Relaxed structures: P6/mmm ThIr5(10-10) on Fm-3m Cu(100)

3 cells of ThIr5(10-10) on 10 of Cu(100), with [1-210] along [011]; the film is strained by −2.9% and −4.4% in the plane and +4.7% along its normal. The learned potential PET-MAD placed the film on the substrate, for up to three pairs of terminations. DFT then relaxed up to 6 Å on each side of the interface, with the rest of the substrate held and the rest of the film rigid, and the same atoms of each slab alone.

The interface (70 Cu, 45 Ir and 9 Th atoms), relaxed in r2SCAN+rVV10:
124
Lattice="5.0479 0 0 0 12.6197 0 0 0 38.4" pbc="T T F"
Cu 0 2.523 6.827
Cu 2.524 2.523 6.827
Cu 0 5.047 6.827
Cu 2.524 5.047 6.827
Cu 0 7.571 6.827
Cu 2.524 7.571 6.827
Cu 0 10.095 6.827
Cu 2.524 10.095 6.827
Cu 0 12.618 6.827
Cu 2.524 12.618 6.827
Cu 1.261 1.261 8.545
Cu 3.785 1.261 8.545
Cu 1.261 3.784 8.545
Cu 3.785 3.784 8.545
Cu 1.261 6.308 8.545
Cu 3.785 6.308 8.545
Cu 1.261 8.832 8.545
Cu 3.785 8.832 8.545
Cu 1.261 11.356 8.545
Cu 3.785 11.356 8.545
Cu 0.001 0.001 10.322
Cu 2.525 0.001 10.322
Cu 0.001 2.525 10.322
Cu 2.525 2.525 10.322
Cu 0.001 5.049 10.322
Cu 2.525 5.049 10.322
Cu 0.001 7.573 10.322
Cu 2.525 7.573 10.322
Cu 0.001 10.097 10.322
Cu 2.525 10.097 10.322
Cu 1.262 1.262 12.076
Cu 3.786 1.262 12.076
Cu 1.262 3.786 12.076
Cu 3.786 3.786 12.076
Cu 1.262 6.31 12.076
Cu 3.786 6.31 12.076
Cu 1.262 8.834 12.076
Cu 3.786 8.834 12.076
Cu 1.262 11.358 12.076
Cu 3.786 11.358 12.076
Cu 5.039 0.01 13.832
Cu 0.013 2.517 13.821
Cu 2.533 2.499 13.842
Cu 2.551 5.059 13.848
Cu 0.014 7.595 13.832
Cu 2.533 7.613 13.849
Cu 5.039 10.095 13.838
Cu 2.51 0.003 13.877
Cu 0.025 5.061 13.858
Cu 2.512 10.105 13.883
Cu 3.812 1.274 15.646
Cu 3.837 3.729 15.568
Cu 1.316 3.751 15.57
Cu 1.318 6.376 15.586
Cu 3.828 6.397 15.585
Cu 1.189 11.372 15.624
Cu 3.827 11.378 15.607
Cu 1.188 1.274 15.66
Cu 3.812 8.846 15.666
Cu 1.196 8.854 15.679
Cu 0.07 5.057 17.102
Cu 2.546 10.173 17.247
Cu 2.514 12.606 17.24
Cu 2.499 2.536 17.326
Cu 2.771 5.046 17.309
Cu 2.477 7.598 17.37
Cu 4.96 0.027 17.622
Cu 4.975 10.155 17.609
Cu 4.982 2.586 17.693
Cu 4.979 7.562 17.695
Ir 1.229 5.173 19.128
Ir 1.643 1.073 19.278
Ir 1.629 9.223 19.294
Ir 3.076 11.459 19.461
Ir 3.092 3.384 19.635
Ir 3.073 6.945 19.716
Ir 0.575 11.462 20.041
Ir 4.154 1.04 20.19
Ir 4.137 9.283 20.247
Ir 0.619 3.111 20.28
Ir 0.588 7.212 20.297
Ir 4.231 5.146 21.059
Ir 4.083 11.456 22.121
Ir 4.032 2.835 22.228
Th 1.615 0.861 22.293
Ir 4.035 7.449 22.256
Th 1.617 9.452 22.311
Th 1.675 5.138 22.427
Ir 4.124 5.146 23.732
Ir 4.108 0.908 23.897
Ir 4.112 9.391 23.901
Ir 0.489 3.047 24.427
Ir 0.489 7.254 24.427
Ir 0.489 11.46 24.427
Ir 3.014 3.045 24.941
Ir 3.014 7.251 24.941
Ir 3.014 11.458 24.941
Ir 1.573 0.942 25.457
Ir 1.573 5.149 25.457
Ir 1.573 9.355 25.457
Th 4.127 0.945 27.018
Th 4.127 5.152 27.018
Th 4.127 9.358 27.018
Ir 1.468 3.044 27.059
Ir 1.468 7.25 27.059
Ir 1.468 11.457 27.059
Ir 1.585 0.939 28.654
Ir 1.585 5.146 28.654
Ir 1.585 9.352 28.654
Ir 3.068 3.044 29.119
Ir 3.068 7.251 29.119
Ir 3.068 11.457 29.119
Ir 0.526 3.042 29.728
Ir 0.526 7.249 29.728
Ir 0.526 11.455 29.728
Ir 4.098 0.938 30.27
Ir 4.098 5.144 30.27
Ir 4.098 9.351 30.27
Th 1.56 0.952 31.673
Ir 3.717 3.039 31.731
Th 1.56 5.159 31.673
Ir 3.717 7.246 31.731
Th 1.56 9.365 31.673
Ir 3.717 11.453 31.731

The strained slab of P6/mmm ThIr5(10-10) alone (45 Ir and 9 Th atoms), relaxed in r2SCAN+rVV10:
54
Lattice="5.0479 0 0 0 12.6197 0 0 0 26.88" pbc="T T F"
Ir 1.609 9.509 7.071
Ir 4.133 9.509 7.145
Ir 1.65 0.972 7.812
Ir 1.65 5.427 7.813
Ir 2.945 3.199 8.061
Ir 0.364 7.633 8.195
Ir 2.887 7.626 8.211
Ir 0.364 11.386 8.195
Ir 2.887 11.392 8.21
Ir 0.469 3.199 8.328
Ir 4.175 0.982 8.52
Ir 4.175 5.416 8.52
Th 1.657 9.509 10.353
Ir 4.112 3.199 10.457
Ir 4.161 7.339 10.462
Ir 4.161 11.679 10.462
Th 1.68 1.155 10.574
Th 1.68 5.242 10.574
Ir 4.181 9.508 11.947
Ir 4.196 1.11 12.068
Ir 4.196 5.287 12.068
Ir 0.576 3.2 12.624
Ir 0.576 7.406 12.624
Ir 0.576 11.613 12.624
Ir 3.102 3.197 13.139
Ir 3.102 7.404 13.139
Ir 3.102 11.61 13.139
Ir 1.66 1.095 13.654
Ir 1.66 5.301 13.654
Ir 1.66 9.508 13.654
Th 4.214 1.097 15.215
Th 4.214 5.304 15.215
Th 4.214 9.511 15.215
Ir 1.556 3.196 15.256
Ir 1.556 7.403 15.256
Ir 1.556 11.609 15.256
Ir 1.672 1.092 16.851
Ir 1.672 5.298 16.851
Ir 1.672 9.505 16.851
Ir 3.155 3.197 17.317
Ir 3.155 7.403 17.317
Ir 3.155 11.61 17.317
Ir 0.613 3.195 17.925
Ir 0.613 7.401 17.925
Ir 0.613 11.608 17.925
Ir 4.185 1.09 18.467
Ir 4.185 5.296 18.467
Ir 4.185 9.503 18.467
Th 1.647 1.105 19.871
Ir 3.804 3.192 19.929
Th 1.647 5.311 19.871
Ir 3.804 7.398 19.929
Th 1.647 9.518 19.871
Ir 3.804 11.605 19.929

The interface (70 Cu, 45 Ir and 9 Th atoms), relaxed in r2SCAN+rVV10:
124
Lattice="5.0479 0 0 0 12.6197 0 0 0 38.4" pbc="T T F"
Cu 0 2.523 6.709
Cu 2.524 2.523 6.709
Cu 0 5.047 6.709
Cu 2.524 5.047 6.709
Cu 0 7.571 6.709
Cu 2.524 7.571 6.709
Cu 0 10.095 6.709
Cu 2.524 10.095 6.709
Cu 0 12.618 6.709
Cu 2.524 12.618 6.709
Cu 1.261 1.261 8.427
Cu 3.785 1.261 8.427
Cu 1.261 3.784 8.427
Cu 3.785 3.784 8.427
Cu 1.261 6.308 8.427
Cu 3.785 6.308 8.427
Cu 1.261 8.832 8.427
Cu 3.785 8.832 8.427
Cu 1.261 11.356 8.427
Cu 3.785 11.356 8.427
Cu 0.001 0.001 10.205
Cu 2.525 0.001 10.205
Cu 0.001 2.525 10.205
Cu 2.525 2.525 10.205
Cu 0.001 5.049 10.205
Cu 2.525 5.049 10.205
Cu 0.001 7.573 10.205
Cu 2.525 7.573 10.205
Cu 0.001 10.097 10.205
Cu 2.525 10.097 10.205
Cu 1.262 1.262 11.959
Cu 3.786 1.262 11.959
Cu 1.262 3.786 11.959
Cu 3.786 3.786 11.959
Cu 1.262 6.31 11.959
Cu 3.786 6.31 11.959
Cu 1.262 8.834 11.959
Cu 3.786 8.834 11.959
Cu 1.262 11.358 11.959
Cu 3.786 11.358 11.959
Cu 2.528 0.01 13.733
Cu 5.045 0.01 13.738
Cu 2.53 2.525 13.749
Cu 2.527 5.036 13.732
Cu 5.044 5.037 13.737
Cu 2.531 7.577 13.724
Cu 5.042 7.575 13.727
Cu 2.532 10.092 13.725
Cu 5.042 10.093 13.728
Cu 5.038 2.525 13.751
Cu 1.269 6.319 15.438
Cu 1.269 11.346 15.444
Cu 1.263 1.274 15.513
Cu 1.262 3.776 15.518
Cu 3.78 6.312 15.497
Cu 1.268 8.834 15.493
Cu 3.786 8.833 15.534
Cu 3.783 11.355 15.503
Cu 3.78 1.254 15.558
Cu 3.779 3.794 15.562
Cu 0.054 5.117 17.245
Cu 0.063 12.559 17.248
Cu 2.521 2.521 17.339
Cu 5.034 2.522 17.32
Cu 2.466 5.109 17.276
Cu 0.029 7.554 17.254
Cu 2.501 7.56 17.278
Cu 0.025 10.109 17.26
Cu 2.507 10.102 17.284
Cu 2.466 12.562 17.269
Ir 1.266 6.603 19.332
Ir 1.26 10.963 19.351
Ir 1.24 2.456 19.48
Th 3.841 0.4 19.742
Th 3.861 4.522 19.734
Th 3.89 8.785 19.687
Ir 1.352 8.778 20.898
Ir 1.312 0.376 21.018
Ir 1.331 4.556 20.996
Ir 2.645 6.672 21.65
Ir 2.642 10.884 21.67
Ir 2.648 2.462 21.777
Ir 0.134 6.692 21.952
Ir 0.131 10.85 21.957
Ir 0.138 2.477 22.053
Ir 3.871 0.349 22.719
Ir 3.852 4.587 22.72
Ir 3.823 8.773 22.699
Th 1.367 0.351 24.242
Th 1.359 4.582 24.241
Ir 3.82 6.681 24.232
Th 1.34 8.777 24.218
Ir 3.814 10.872 24.235
Ir 3.794 2.466 24.266
Ir 3.869 0.363 25.876
Ir 3.869 4.569 25.876
Ir 3.869 8.776 25.876
Ir 0.258 2.467 26.398
Ir 0.258 6.674 26.398
Ir 0.258 10.88 26.398
Ir 2.784 2.465 26.913
Ir 2.784 6.671 26.913
Ir 2.784 10.878 26.913
Ir 1.343 0.361 27.446
Ir 1.343 4.568 27.446
Ir 1.343 8.775 27.446
Th 3.903 0.36 28.935
Th 3.903 4.566 28.935
Th 3.903 8.773 28.935
Ir 1.193 2.464 29.053
Ir 1.193 6.67 29.053
Ir 1.193 10.877 29.053
Ir 1.443 0.358 30.905
Ir 1.443 4.564 30.905
Ir 1.443 8.771 30.905
Ir 2.822 2.461 31.087
Ir 2.822 6.667 31.087
Ir 2.822 10.874 31.087
Ir 0.229 2.461 31.507
Ir 0.229 6.667 31.507
Ir 0.229 10.874 31.507
Ir 3.97 0.357 31.854
Ir 3.97 4.564 31.854
Ir 3.97 8.77 31.854

The strained slab of P6/mmm ThIr5(10-10) alone (45 Ir and 9 Th atoms), relaxed in r2SCAN+rVV10:
54
Lattice="5.0479 0 0 0 12.6197 0 0 0 25.6" pbc="T T F"
Ir 1.069 2.472 6.583
Ir 1.069 6.678 6.583
Ir 1.069 10.885 6.583
Th 3.928 0.372 6.699
Th 3.928 4.579 6.699
Th 3.928 8.785 6.699
Ir 1.421 0.368 8.054
Ir 1.421 4.575 8.054
Ir 1.421 8.781 8.054
Ir 2.8 2.472 8.688
Ir 2.8 6.678 8.688
Ir 2.8 10.885 8.688
Ir 0.295 2.472 9.156
Ir 0.295 6.678 9.156
Ir 0.295 10.885 9.156
Ir 3.943 0.368 9.688
Ir 3.943 4.575 9.688
Ir 3.943 8.782 9.688
Ir 3.874 2.472 11.308
Ir 3.874 6.678 11.308
Ir 3.874 10.885 11.308
Th 1.429 0.369 11.357
Th 1.429 4.576 11.357
Th 1.429 8.782 11.357
Ir 3.918 0.368 12.944
Ir 3.918 4.575 12.944
Ir 3.918 8.781 12.944
Ir 0.307 2.473 13.466
Ir 0.307 6.679 13.466
Ir 0.307 10.886 13.466
Ir 2.832 2.47 13.981
Ir 2.832 6.677 13.981
Ir 2.832 10.883 13.981
Ir 1.391 0.367 14.515
Ir 1.391 4.574 14.515
Ir 1.391 8.78 14.515
Th 3.951 0.365 16.004
Th 3.951 4.572 16.004
Th 3.951 8.778 16.004
Ir 1.242 2.469 16.122
Ir 1.242 6.676 16.122
Ir 1.242 10.882 16.122
Ir 1.492 0.363 17.974
Ir 1.492 4.57 17.974
Ir 1.492 8.777 17.974
Ir 2.87 2.466 18.155
Ir 2.87 6.673 18.155
Ir 2.87 10.879 18.155
Ir 0.278 2.466 18.575
Ir 0.278 6.673 18.575
Ir 0.278 10.879 18.575
Ir 4.019 0.363 18.923
Ir 4.019 4.569 18.923
Ir 4.019 8.776 18.923
